Relaxed surfaces of YAc3Be4O10 (P1)

Miller indices refer to the conventional cell with roughly a = 5.3 Å, b = 5.3 Å, c = 7.5 Å, alpha = 88.6°, beta = 88.0°, gamma = 89.3°. A slab's termination, or an adsorbate's site, needn't be the most stable one. Unless it was free, the lattice is the bulk crystal's, which may come from another functional.

A (-111) slab (12 Ac, 16 Be, 40 O and 4 Y atoms), relaxed in r2SCAN with the first 26 atoms held:
72
Lattice="7.5506 0 0 -3.5069 8.4347 0 0 0 28.9552" pbc="T T F"
Y 5.741 3.063 12.275
Be 4.121 5.953 12.43
O 3.728 1.697 12.548
O -1.792 6.156 12.768
Ac 1.607 0.298 13.1
Be -0.179 5.813 13.064
O -0.179 4.213 13.384
Ac 2.079 7.955 13.479
O -0.613 1.689 13.684
O 3.142 5.677 13.687
Be 3.492 2.232 14.087
O 1.884 2.734 14.29
Be 0.162 2.926 14.341
O 4.642 3.266 14.39
O 0.236 6.509 14.565
O 3.53 0.77 15.027
Ac -2.031 5.513 15.217
O -3.03 7.947 15.221
Y 1.919 4.737 15.607
Be 0.299 7.626 15.763
O -0.094 3.37 15.88
O 1.937 7.829 16.101
Ac 5.336 1.971 16.433
Be 3.549 7.486 16.397
O 3.55 5.886 16.717
Ac 1.764 1.194 16.811
O 0.798 3.031 8.074
O 0.258 5.804 8.436
Be 1.054 4.487 8.553
Ac 6.055 2.685 8.689
O 4.784 4.633 8.683
O -0.022 0.154 9.164
Y 1.825 1.425 9.161
O 2.24 4.703 9.539
Be 3.722 4.176 9.744
Ac 1.914 7.105 9.659
O 3.671 2.545 9.931
O 3.322 0.021 10.127
Ac -1.542 6.152 10.065
O -0.705 3.875 10.558
Be 7.274 0.534 10.742
O 5.719 1.118 10.903
Be 4.061 1.286 10.88
O 0.917 1.565 11.122
O 4.125 4.756 11.334
O 3.807 7.525 11.677
Ac 1.794 3.909 11.851
O 0.798 6.308 11.884
O -0.587 7.449 17.098
O 3.197 3.317 17.238
Be -0.309 3.993 17.422
O 5.648 4.55 17.618
Be 3.989 4.634 17.741
O 0.913 4.982 17.709
O 4.054 8.108 17.783
O -0.284 2.687 18.341
Ac 1.847 7.164 18.492
O 4.459 1.099 18.948
Y -1.918 6.651 18.856
O 3.841 5.079 19.393
O 1.85 0.883 19.53
Be 3.276 0.405 19.654
Ac 1.552 3.492 19.714
Ac 5.678 2.939 20.134
O -0.12 7.382 20.137
Be 0.537 0.516 20.408
O -0.529 4.873 20.464
O 4.177 7.413 20.484
Be 3.378 6.106 20.552
Be 0.369 6.065 20.782
O 1.9 5.83 20.894
O -0.069 1.795 20.985

A (001) slab (12 Ac, 16 Be, 40 O and 4 Y atoms), relaxed in r2SCAN with the first 32 atoms held:
72
Lattice="7.4587 0 0 -0.0945 7.5501 0 0 0 30.876" pbc="T T F"
O 4.694 0.237 12.886
O 0.917 4.012 12.886
O 3.499 3.129 13.236
O 7.182 6.904 13.236
Be 5.148 3.564 13.288
Be 1.371 7.339 13.288
O 1.556 1.403 13.727
Be 1.929 3.045 13.697
O 5.238 5.178 13.727
Be 5.611 6.82 13.697
O 6.003 2.603 14.227
O 2.227 6.378 14.227
Ac 3.845 1.289 15.016
Ac 0.068 5.064 15.016
O 1.875 3.32 15.438
O 5.557 7.096 15.438
Ac 0.102 1.493 15.88
Ac 3.784 5.268 15.88
O 6.387 3.699 16.861
O 2.611 7.474 16.861
Be 2.058 3.361 17.166
Be 5.74 7.136 17.166
O 3.677 3.145 17.378
O 7.359 6.92 17.378
O 5.408 1.189 17.524
O 1.632 4.964 17.524
Be 5.255 2.91 17.673
Be 1.478 6.685 17.673
O 1.338 2.202 17.955
O 5.02 5.977 17.955
Y 3.333 1.128 18.722
Y 7.015 4.903 18.722
O 1.914 3.626 8.078
Ac 0.379 1.9 8.43
Ac 3.324 5.597 8.365
O 2.124 0.007 8.791
O 6.387 3.733 9.274
Be 2.099 3.641 9.711
O 5.228 1.414 10.08
Be 5.189 3.124 10.094
O 3.644 3.595 10.051
O 1.609 5.278 10.117
Be 1.308 6.996 10.103
O 7.155 7.284 10.078
Be 5.617 7.5 10.053
O 4.794 6.232 10.159
O 1.364 2.457 10.452
Y 6.992 5.063 10.982
Y 3.353 1.597 11.388
O 1.847 7.436 11.623
O 5.552 3.517 11.713
Ac 7.081 1.615 12.13
Ac 3.281 5.413 12.092
O 5.558 3.174 19.22
O 1.831 7.048 19.239
Ac 7.052 1.317 19.703
Ac 3.296 5.136 19.713
O 4.627 7.519 20.359
O 0.95 3.707 20.45
O 7.237 6.549 20.59
O 3.51 2.837 20.776
Be 5.138 3.306 20.817
Be 1.988 2.626 20.872
O 5.426 4.901 20.943
Be 1.377 7.106 20.851
Be 5.666 6.485 21.139
O 1.673 1.161 21.179
O 5.917 2.419 21.844
O 2.1 6.138 21.847
Ac 4.123 0.811 22.438
Ac -0.026 4.883 22.372
O 5.704 6.747 22.727

A (1-11) slab (12 Ac, 16 Be, 40 O and 4 Y atoms), relaxed in r2SCAN with the first 25 atoms held:
72
Lattice="7.5506 0 0 -3.4136 8.3856 0 0 0 29.0319" pbc="T T F"
O 4.058 1.427 12.446
O -1.53 6.107 12.631
Be 4.299 6.183 12.815
Ac 5.901 3.169 12.937
O 1.228 6.351 13.115
Ac 1.922 3.941 13.325
O 3.958 7.724 13.257
O 0.792 1.778 13.988
Be 4.121 1.153 14.061
O 4.043 5.229 14.102
Be -0.179 0.564 14.335
O 5.759 1.008 14.428
O -0.271 8.372 14.604
O -0.298 4.32 14.785
O 3.845 2.696 14.869
Y -1.495 6.275 15.022
Ac 2.106 7.056 15.403
Be 3.808 4.33 15.461
O -3.178 8.179 15.799
O 2.199 4.474 15.983
Be 0.477 4.55 16.167
Ac 2.079 1.535 16.289
O 4.957 4.717 16.467
O 0.136 6.091 16.609
Ac 5.651 2.307 16.677
O 3.393 2.707 7.853
Y 2.262 0.91 8.121
O 0.167 0.419 8.151
O -0.328 7.319 8.323
O 4.188 6.079 8.423
Be 3.617 7.482 8.56
Ac 5.804 1.851 8.813
O 0.108 3.5 9.176
Ac 2.593 4.521 9.283
O 2.249 7.707 9.353
Be 0.613 7.726 9.518
Ac -1.41 5.482 9.646
O 3.614 0.885 9.934
O 4.66 3.345 10.526
Be 0.429 2.931 10.695
Be 3.656 2.154 10.939
O 0.231 6.894 10.863
O 2.062 2.667 11.029
O -0.48 1.599 11.131
O 3.533 5.944 11.429
O 0.115 4.309 11.654
Y 2.283 7.749 11.68
Ac 1.823 0.303 12.098
Be 0.034 5.929 12.15
Be -3.023 7.579 17.24
O 4.548 0.128 17.334
O 0.309 3.425 17.32
Be 0.098 7.365 17.694
O -1.537 7.745 17.703
O 3.44 6.706 17.876
O 3.352 2.644 18.169
Y 2.399 4.56 18.267
Ac -1.711 5.362 18.802
Be -0.035 2.961 18.92
O 0.393 1.432 19.036
O 5.879 2.897 19.053
O 0.275 6.933 19.349
Be 4.322 2.822 19.602
Ac 5.902 0.04 19.677
O 0.599 4.341 19.699
O 3.897 4.402 20.005
Ac 2.137 0.444 20.195
Be 0.947 5.761 20.207
O 4.167 1.524 20.521
O -2.794 6.886 20.607
Be 3.663 5.773 20.734
O 2.209 6.232 20.87

A (110) slab (9 Ac, 12 Be, 30 O and 3 Y atoms), relaxed in r2SCAN with the first 24 atoms held:
54
Lattice="7.4587 0 0 -0.0514 7.5446 0 0 0 26.8314" pbc="T T F"
O 4.84 3.411 11.242
O 2.851 7.396 11.388
Be 6.032 0.17 11.713
O 2.044 2.258 11.732
Be 1.611 3.831 11.672
O 5.798 5.99 11.825
O 0.192 0.391 11.919
Be 1.77 0.695 12.142
O 7.422 3.797 12.109
Be 5.851 4.262 12.173
O 2.467 4.81 12.592
O 5.312 1.007 12.837
Ac 4.025 6.508 13.633
Ac 3.575 2.68 13.667
O 5.479 4.36 13.813
O 1.924 0.618 13.867
Y 7.307 1.818 13.878
Ac 0.308 5.653 13.872
O 1.158 3.569 15.013
O 6.679 0.009 15.16
Be 5.388 3.989 15.443
Be 2.35 0.328 15.484
O 5.82 2.416 15.504
O 2.115 6.148 15.597
O 5.666 2.136 8.119
Be 5.14 3.58 8.18
O 1.989 5.893 8.16
Be 2.339 7.411 8.207
O 3.851 0.204 8.374
O 3.602 3.678 8.376
Be 5.214 0.769 8.541
Be 2.295 4.432 8.505
O 6.093 4.657 8.84
O 1.43 0.842 8.969
Ac 0.28 6.242 9.911
O 5.738 0.354 10.016
Y 3.372 1.873 10.043
Ac 7.192 2.449 9.985
O 1.696 4.101 9.967
Ac 4.077 5.648 10.115
O 3.95 0.6 15.614
O 3.762 4.12 15.742
Be 5.563 0.773 15.942
Be 2.167 4.414 15.957
O 6.276 4.908 16.455
O 1.58 1.166 16.617
Ac 7.238 2.886 17.439
Ac 0.517 6.719 17.486
O 5.761 0.549 17.564
O 1.767 4.418 17.569
Y 3.697 1.487 17.766
Ac 4.101 5.363 17.886
O 4.873 3.21 18.543
O 2.749 7.276 18.654

A (112) slab (12 Ac, 16 Be, 40 O and 4 Y atoms), relaxed in r2SCAN with the first 28 atoms held:
72
Lattice="7.4587 0 0 -0.1459 10.4478 0 0 0 26.496" pbc="T T F"
Be 5.242 5.22 11.484
Be 5.981 0.044 11.593
Y 3.479 2.235 11.557
Ac 0.162 7.506 11.598
O 3.594 4.881 11.762
O 0.141 0.048 11.895
Ac 7.206 2.983 12.033
Be 2.023 5.156 12.142
Ac 3.879 8.271 12.05
Be 1.719 0.097 12.269
O 6.098 5.233 12.827
O 5.114 10.258 12.975
O 1.992 1.474 13.114
O 1.969 6.603 13.149
O 1.651 4.041 13.347
O 1.726 9.246 13.407
O 4.788 2.626 13.607
O 6.482 7.892 13.861
Be 1.56 2.606 14.208
Ac 3.939 4.892 14.322
Be 2.153 7.878 14.316
Y 7.109 10.069 14.281
O 7.37 2.267 14.486
O 3.771 7.882 14.619
Ac 3.524 0.369 14.757
Ac 0.197 5.657 14.774
Be 5.8 2.542 14.865
Be 5.35 7.931 14.992
O 1.29 9.452 8.141
O 1.859 4.242 8.193
O 4.584 7.754 8.342
O 6.484 2.715 8.417
Be 1.079 8.099 8.831
Ac 3.55 9.84 8.862
Be 2.319 3.041 9.035
Y -0.047 4.745 9.006
O 7.271 7.204 8.973
Ac 0.032 0.675 9.216
O 3.768 2.65 9.226
Ac 3.474 5.728 9.25
Be 5.746 7.733 9.388
Be 5.321 2.786 9.474
O 2.231 7.802 9.903
O 1.414 2.432 10.14
O 5.647 4.166 10.318
O 5.691 9.258 10.289
O 5.545 1.441 10.7
O 5.321 6.704 10.695
O 1.04 5.224 10.885
O 2.844 0.003 11.077
O 2.493 2.651 15.471
O 1.419 7.614 15.64
O 5.782 4.04 15.741
O 5.653 9.403 15.731
O 5.267 1.477 16.13
O 5.537 6.88 16.236
O 1.066 10.321 16.319
O 2.901 5.327 16.784
Y 3.398 7.565 16.893
Be 5.132 10.373 16.962
Be 6.329 4.551 17.192
O 0.269 5.188 17.231
O 3.552 9.86 17.157
Be 2.355 0.139 17.427
Ac 0.025 1.914 17.402
Ac 7.275 8.303 17.515
Ac 3.727 3.063 17.584
Be 1.626 5.777 17.599
O 6.181 10.385 18.114
O 2.183 1.343 18.326
O 5.873 3.642 18.316
O 1.819 7.128 18.327
